Relaxed structures from a DFT study of these cases:
- a single Cu adatom on Ru(0001), with a quarter layer of O in hcp hollows (2×2)
- a 2-atom Cu cluster on Ru(0001), with a quarter layer of O in hcp hollows (2×2)
- a 3-atom Cu cluster on Ru(0001), with a quarter layer of O in hcp hollows (2×2)
- a 4-atom Cu cluster on Ru(0001), with a quarter layer of O in hcp hollows (2×2)
- a 5-atom Cu cluster on Ru(0001), with a quarter layer of O in hcp hollows (2×2)
- a 6-atom Cu cluster on Ru(0001), with a quarter layer of O in hcp hollows (2×2)

They can include metastable forms and reference structures, such as a clean host or a free molecule. Learned potentials proposed many of the starting structures, and made any amorphous part.

A slab (Cu6O4Ru64), relaxed in PBEsol with the first 32 atoms held:
74
Lattice="10.788 0 0 -5.394 9.3427 0 0 0 26" pbc="T T F"
Ru -0.004 1.56 2
Ru 2.693 1.56 2
Ru 5.39 1.56 2
Ru 8.087 1.56 2
Ru -1.353 3.896 2
Ru 1.344 3.896 2
Ru 4.041 3.896 2
Ru 6.738 3.896 2
Ru -2.701 6.231 2
Ru -0.004 6.231 2
Ru 2.693 6.231 2
Ru 5.39 6.231 2
Ru -4.05 8.567 2
Ru -1.353 8.567 2
Ru 1.344 8.567 2
Ru 4.041 8.567 2
Ru 1.344 0.781 4.126
Ru 4.041 0.781 4.126
Ru 6.738 0.781 4.126
Ru 9.435 0.781 4.126
Ru -0.004 3.117 4.126
Ru 2.693 3.117 4.126
Ru 5.39 3.117 4.126
Ru 8.087 3.117 4.126
Ru -1.353 5.453 4.126
Ru 1.344 5.453 4.126
Ru 4.041 5.453 4.126
Ru 6.738 5.453 4.126
Ru -2.701 7.788 4.126
Ru -0.004 7.788 4.126
Ru 2.693 7.788 4.126
Ru 5.39 7.788 4.126
Ru 0.006 1.561 6.224
Ru 5.389 1.55 6.215
Ru -1.322 3.907 6.239
Ru 6.714 3.887 6.216
Ru -2.687 6.237 6.223
Ru 0.003 6.214 6.241
Ru 2.685 6.233 6.215
Ru 5.375 6.224 6.227
Ru -4.027 8.59 6.241
Ru -1.359 8.58 6.24
Ru 2.689 1.532 6.263
Ru 8.09 1.534 6.263
Ru 1.323 3.907 6.257
Ru 4.054 3.899 6.255
Ru 1.366 8.578 6.269
Ru 4.029 8.575 6.263
Ru 6.695 5.421 8.232
Ru 2.685 3.111 8.264
Ru 8.089 3.151 8.26
Ru 1.279 5.409 8.347
Ru -2.671 7.791 8.345
Ru -0.006 7.785 8.25
Ru 5.432 7.78 8.273
Ru 1.436 0.738 8.371
Ru 3.967 0.747 8.352
Ru 6.822 0.74 8.383
Ru 9.374 0.728 8.38
Ru 0.018 3.219 8.358
Ru 5.354 3.171 8.358
Ru 4.065 5.396 8.35
Ru -1.335 5.485 8.354
Ru 2.707 7.874 8.379
O 5.382 1.501 9.583
O 0.012 1.577 9.578
O 2.629 6.25 9.582
O -2.105 6.567 10.016
Cu 9.239 2.541 10.399
Cu 6.85 2.634 10.434
Cu 8.069 4.702 10.419
Cu 5.574 4.782 10.409
Cu 6.772 6.924 10.371
Cu 4.394 6.965 10.392

A slab (Cu6O4Ru64), relaxed in RPBE with the first 32 atoms held:
74
Lattice="10.788 0 0 -5.394 9.3427 0 0 0 26" pbc="T T F"
Ru -0.004 1.56 2
Ru 2.693 1.56 2
Ru 5.39 1.56 2
Ru 8.087 1.56 2
Ru -1.353 3.896 2
Ru 1.344 3.896 2
Ru 4.041 3.896 2
Ru 6.738 3.896 2
Ru -2.701 6.231 2
Ru -0.004 6.231 2
Ru 2.693 6.231 2
Ru 5.39 6.231 2
Ru -4.05 8.567 2
Ru -1.353 8.567 2
Ru 1.344 8.567 2
Ru 4.041 8.567 2
Ru 1.344 0.781 4.126
Ru 4.041 0.781 4.126
Ru 6.738 0.781 4.126
Ru 9.435 0.781 4.126
Ru -0.004 3.117 4.126
Ru 2.693 3.117 4.126
Ru 5.39 3.117 4.126
Ru 8.087 3.117 4.126
Ru -1.353 5.453 4.126
Ru 1.344 5.453 4.126
Ru 4.041 5.453 4.126
Ru 6.738 5.453 4.126
Ru -2.701 7.788 4.126
Ru -0.004 7.788 4.126
Ru 2.693 7.788 4.126
Ru 5.39 7.788 4.126
Ru 2.686 1.542 6.319
Ru 8.087 1.542 6.314
Ru -0.008 1.561 6.255
Ru 5.392 1.562 6.268
Ru -1.333 3.902 6.316
Ru 1.329 3.898 6.316
Ru 4.059 3.906 6.307
Ru 6.72 3.902 6.303
Ru -2.704 6.231 6.27
Ru -0.006 6.208 6.298
Ru 2.695 6.232 6.269
Ru 5.386 6.211 6.303
Ru -4.032 8.583 6.316
Ru -1.367 8.576 6.3
Ru 1.367 8.582 6.313
Ru 4.028 8.576 6.31
Ru 2.696 3.117 8.367
Ru 8.087 3.117 8.357
Ru 5.391 3.206 8.448
Ru 6.656 5.406 8.436
Ru 0.001 7.79 8.378
Ru 5.392 7.788 8.353
Ru 1.407 0.75 8.497
Ru 9.369 0.743 8.458
Ru 3.996 0.773 8.461
Ru 6.818 0.75 8.486
Ru 0 3.184 8.49
Ru -1.32 5.417 8.482
Ru 1.327 5.415 8.462
Ru 4.123 5.407 8.451
Ru -2.712 7.845 8.464
Ru 2.71 7.871 8.472
O -0.038 1.538 9.67
O -2.821 6.186 9.739
O 5.453 1.648 9.754
O 2.828 6.254 9.763
Cu -0.01 4.784 10.594
Cu 1.161 7.056 10.647
Cu -2.646 9.297 10.635
Cu -0.083 9.192 10.705
Cu -1.265 7.058 10.76
Cu -1.456 8.606 12.645

A slab (Cu6O4Ru64), relaxed in PBEsol with the first 32 atoms held:
74
Lattice="10.788 0 0 -5.394 9.3427 0 0 0 26" pbc="T T F"
Ru -0.004 1.56 2
Ru 2.693 1.56 2
Ru 5.39 1.56 2
Ru 8.087 1.56 2
Ru -1.353 3.896 2
Ru 1.344 3.896 2
Ru 4.041 3.896 2
Ru 6.738 3.896 2
Ru -2.701 6.231 2
Ru -0.004 6.231 2
Ru 2.693 6.231 2
Ru 5.39 6.231 2
Ru -4.05 8.567 2
Ru -1.353 8.567 2
Ru 1.344 8.567 2
Ru 4.041 8.567 2
Ru 1.344 0.781 4.126
Ru 4.041 0.781 4.126
Ru 6.738 0.781 4.126
Ru 9.435 0.781 4.126
Ru -0.004 3.117 4.126
Ru 2.693 3.117 4.126
Ru 5.39 3.117 4.126
Ru 8.087 3.117 4.126
Ru -1.353 5.453 4.126
Ru 1.344 5.453 4.126
Ru 4.041 5.453 4.126
Ru 6.738 5.453 4.126
Ru -2.701 7.788 4.126
Ru -0.004 7.788 4.126
Ru 2.693 7.788 4.126
Ru 5.39 7.788 4.126
Ru -0.007 1.56 6.213
Ru 5.396 1.564 6.221
Ru -2.706 6.228 6.22
Ru -0.005 6.201 6.232
Ru 2.7 6.233 6.221
Ru -1.372 8.579 6.231
Ru 1.377 8.586 6.246
Ru 2.685 1.54 6.257
Ru 8.088 1.541 6.254
Ru -1.33 3.9 6.253
Ru 1.327 3.897 6.255
Ru 4.062 3.907 6.254
Ru 6.717 3.903 6.25
Ru 5.386 6.207 6.25
Ru -4.03 8.585 6.255
Ru 4.027 8.576 6.253
Ru 0.003 7.79 8.247
Ru 9.366 0.74 8.349
Ru 3.991 0.77 8.342
Ru 2.695 3.115 8.269
Ru 8.088 3.118 8.259
Ru 5.39 3.209 8.349
Ru 1.322 5.411 8.347
Ru 6.65 5.402 8.338
Ru -2.71 7.848 8.345
Ru 5.394 7.788 8.258
Ru 1.421 0.742 8.388
Ru 6.822 0.745 8.372
Ru 0.002 3.195 8.38
Ru -1.316 5.415 8.358
Ru 4.125 5.405 8.351
Ru 2.707 7.879 8.364
O -0.03 1.541 9.496
O 5.442 1.621 9.584
O -2.798 6.195 9.569
O 2.79 6.255 9.59
Cu -0.013 4.843 10.403
Cu 1.14 7.06 10.428
Cu -2.578 9.259 10.445
Cu -1.245 7.056 10.505
Cu -0.069 9.169 10.464
Cu -1.353 8.53 12.34
